Relaxed surfaces of WB2Si2 (Aea2)

Miller indices refer to the conventional cell with roughly a = 5.9 Å, b = 5.9 Å, c = 5.9 Å. A slab's termination, or an adsorbate's site, needn't be the most stable one. Unless it was free, the lattice is the bulk crystal's, which may come from another functional.

A (100) slab (12 B, 12 Si and 6 W atoms), relaxed in r2SCAN:
30
Lattice="4.284 0 0 0.0263 4.2839 0 0 0 31.666" pbc="T T F"
Si 1.208 4.274 7.247
B 3.183 4.283 7.876
W 2.228 2.1 8.257
B 0.013 0.959 8.912
Si 0.099 3.087 9.094
Si 2.17 0.938 10.398
B 2.126 3.082 10.59
W 0.091 4.243 11.281
B 1.234 2.164 11.967
Si 3.373 2.132 12.146
Si 1.243 4.276 13.448
B 3.361 0.031 13.623
W 2.21 2.1 14.315
B 4.274 0.939 15.004
Si 0.04 3.081 15.183
Si 2.169 0.939 16.483
B 2.145 3.081 16.662
W 0.081 4.242 17.351
B 1.232 2.173 18.043
Si 3.372 2.134 18.218
Si 1.244 4.274 19.52
B 3.363 0.022 19.699
W 2.22 2.101 20.385
B 4.255 0.94 21.076
Si 0.041 3.08 21.268
Si 2.228 0.945 22.572
B 2.168 3.101 22.754
W 0.099 4.242 23.409
B 1.028 2.141 23.79
Si 3.336 2.132 24.419

A (010) slab (16 B, 16 Si and 8 W atoms), relaxed in r2SCAN:
40
Lattice="6.0399 0 0 0 6.0754 0 0 0 25.5489" pbc="T T F"
Si 4.809 4.192 7.311
Si 1.79 4.921 7.311
B 3.978 0.955 7.92
B 0.958 2.082 7.92
W 5.947 0.051 8.247
W 2.927 2.987 8.247
B 0.689 3.697 8.815
B 3.709 5.416 8.815
Si 2.198 0.731 8.985
Si 5.218 2.307 8.985
Si 2.164 3.895 10.424
Si 5.184 5.218 10.424
B 0.701 0.676 10.632
B 3.72 2.361 10.632
W 5.97 3.047 11.258
W 2.95 6.066 11.258
B 3.683 3.725 11.922
B 0.663 5.388 11.922
Si 5.176 0.883 12.102
Si 2.156 2.155 12.102
Si 5.176 3.92 13.447
Si 2.156 5.193 13.447
B 3.683 0.687 13.627
B 0.663 2.35 13.627
W 5.97 0.009 14.291
W 2.95 3.029 14.291
B 0.701 3.714 14.917
B 3.72 5.399 14.917
Si 2.164 0.857 15.125
Si 5.184 2.181 15.125
Si 2.198 3.769 16.564
Si 5.218 5.344 16.564
B 0.689 0.659 16.734
B 3.709 2.378 16.734
W 5.947 3.088 17.301
W 2.927 6.025 17.301
B 3.978 3.993 17.629
B 0.958 5.12 17.629
Si 4.809 1.155 18.238
Si 1.79 1.883 18.238

A (211) slab (20 B, 20 Si and 10 W atoms), relaxed in r2SCAN with the first 17 atoms held:
50
Lattice="4.284 0 0 -0.0526 10.5033 0 0 0 27.0214" pbc="T T F"
B 0.91 5.672 11.5
Si 0.897 8.244 11.489
B 3.038 8.378 11.613
Si 3.053 5.745 11.668
W 2.084 3.467 12.218
B 2.123 9.919 12.213
B 0.021 2.121 12.326
Si 4.28 0.271 13.419
W 4.213 6.972 13.457
Si 2.098 8.275 13.597
B 0.936 2.178 13.978
Si 0.924 4.749 13.967
Si 3.079 2.25 14.146
B 3.065 4.884 14.091
B 2.149 6.424 14.691
W 2.058 10.476 14.696
B -0.006 9.13 14.804
Si 0.878 5.247 8.124
Si 4.131 7.511 8.213
B 0.997 3.224 8.406
B 2.089 1.972 8.502
W 3.101 3.942 8.893
Si 2.032 0.032 9.14
Si 4.068 1.702 9.054
B 0.805 8.906 9.32
B 3.253 8.761 9.682
W 2.096 6.883 9.764
B 4.206 5.824 9.908
W 4.113 10.406 10.908
Si -0.007 3.799 10.994
Si 2.052 1.239 11.186
W 4.262 3.421 15.945
Si 4.232 7.272 15.891
Si 2.159 4.758 16.111
B 0.905 9.174 16.384
Si 0.993 1.18 16.624
B 3.116 1.353 16.634
Si 3.037 9.265 16.564
W 2.069 7.013 17.137
B 2.232 2.925 17.287
B 0.023 5.604 17.253
Si 4.259 3.734 18.407
W 0.049 10.058 18.408
B 1.102 5.601 18.725
Si 2.286 1.179 18.776
B 2.205 9.311 18.783
Si 3.161 5.886 19.166
B 3.182 7.999 19.164
Si 1.024 7.758 19.448
W 2.106 3.674 19.524

A (111) slab (24 B, 24 Si and 12 W atoms), relaxed in r2SCAN with the first 26 atoms held:
60
Lattice="7.4339 0 0 0.0303 8.568 0 0 0 25.2433" pbc="T T F"
B 5.542 3.355 10.871
B 5.558 7.639 10.871
Si 3.547 0.018 10.979
Si 5.659 1.211 11.005
Si 3.562 4.302 10.979
Si 5.674 5.495 11.005
Si 1.257 2.155 11.98
Si 1.273 6.439 11.98
W 7.408 0.045 12.282
W 3.699 2.187 12.282
W 7.423 4.329 12.282
W 3.714 6.471 12.282
B 2.473 4.255 12.833
B 2.488 8.539 12.833
Si 5.495 3.341 13.505
Si 5.51 7.625 13.505
B 5.655 1.199 13.577
B 7.311 2.109 13.629
B 5.67 5.483 13.577
B 7.326 6.393 13.629
B 3.074 3.337 14.372
B 3.089 7.621 14.372
Si 1.078 0 14.48
Si 3.19 1.194 14.506
Si 1.093 4.284 14.48
Si 3.205 5.478 14.506
Si 1.057 1.614 7.258
Si 6.023 4.295 7.449
Si 6.606 0.04 7.742
B 0.477 3.418 7.835
Si 0.644 5.475 7.778
Si 3.658 6.57 8.33
Si 3.72 2.224 8.465
W 2.436 0.103 8.813
W 6.207 2.211 8.818
W 2.483 4.354 8.806
W 6.137 6.491 8.77
B 4.941 4.18 9.32
B 4.959 8.548 9.284
Si 0.588 3.341 10.01
Si 0.538 7.657 10.002
B 0.702 1.205 10.143
B 0.761 5.487 10.088
B 2.422 6.434 10.122
B 2.422 2.058 10.161
Si 6.239 2.078 15.613
Si 6.335 6.377 15.568
W 4.902 0.002 15.801
W 1.218 2.11 15.815
W 4.924 4.273 15.792
W 1.313 6.549 15.822
B 7.168 3.981 16.062
B 7.296 0.108 16.307
B 4.517 6.418 16.438
B 4.391 2.136 16.601
B 3.064 0.988 16.741
B 1.48 0.082 16.824
B 3.134 5.511 16.849
Si 2.86 3.475 17.107
Si 3.097 7.52 17.471

A (111) slab (24 B, 24 Si and 12 W atoms), relaxed in r2SCAN with the first 26 atoms held:
60
Lattice="7.4339 0 0 0.0303 8.568 0 0 0 25.2433" pbc="T T F"
B 5.542 3.355 10.871
B 5.558 7.639 10.871
Si 3.547 0.018 10.979
Si 5.659 1.211 11.005
Si 3.562 4.302 10.979
Si 5.674 5.495 11.005
Si 1.257 2.155 11.98
Si 1.273 6.439 11.98
W 7.408 0.045 12.282
W 3.699 2.187 12.282
W 7.423 4.329 12.282
W 3.714 6.471 12.282
B 2.473 4.255 12.833
B 2.488 8.539 12.833
Si 5.495 3.341 13.505
Si 5.51 7.625 13.505
B 5.655 1.199 13.577
B 7.311 2.109 13.629
B 5.67 5.483 13.577
B 7.326 6.393 13.629
B 3.074 3.337 14.372
B 3.089 7.621 14.372
Si 1.078 0 14.48
Si 3.19 1.194 14.506
Si 1.093 4.284 14.48
Si 3.205 5.478 14.506
Si 1.067 1.603 7.277
Si 6.03 4.292 7.465
Si 6.682 0.035 7.788
B 0.492 3.417 7.836
Si 0.64 5.48 7.774
Si 3.651 6.567 8.303
Si 3.697 2.241 8.449
W 2.458 0.101 8.81
W 6.198 2.216 8.816
W 2.483 4.373 8.817
W 6.135 6.484 8.77
B 4.94 4.203 9.331
B 4.966 8.542 9.29
Si 0.587 3.34 10.004
Si 0.553 7.657 9.994
B 0.705 1.208 10.122
B 0.757 5.49 10.089
B 2.432 6.432 10.12
B 2.423 2.067 10.16
Si 6.235 2.068 15.623
Si 6.344 6.398 15.575
W 4.899 0.004 15.804
W 1.206 2.104 15.808
W 4.938 4.284 15.798
W 1.323 6.551 15.832
B 7.17 3.947 16.077
B 7.312 0.094 16.285
B 4.527 6.439 16.447
B 4.44 2.116 16.644
B 3.066 1.01 16.716
B 1.494 0.086 16.835
B 3.145 5.524 16.808
Si 2.886 3.461 16.971
Si 3.111 7.542 17.497
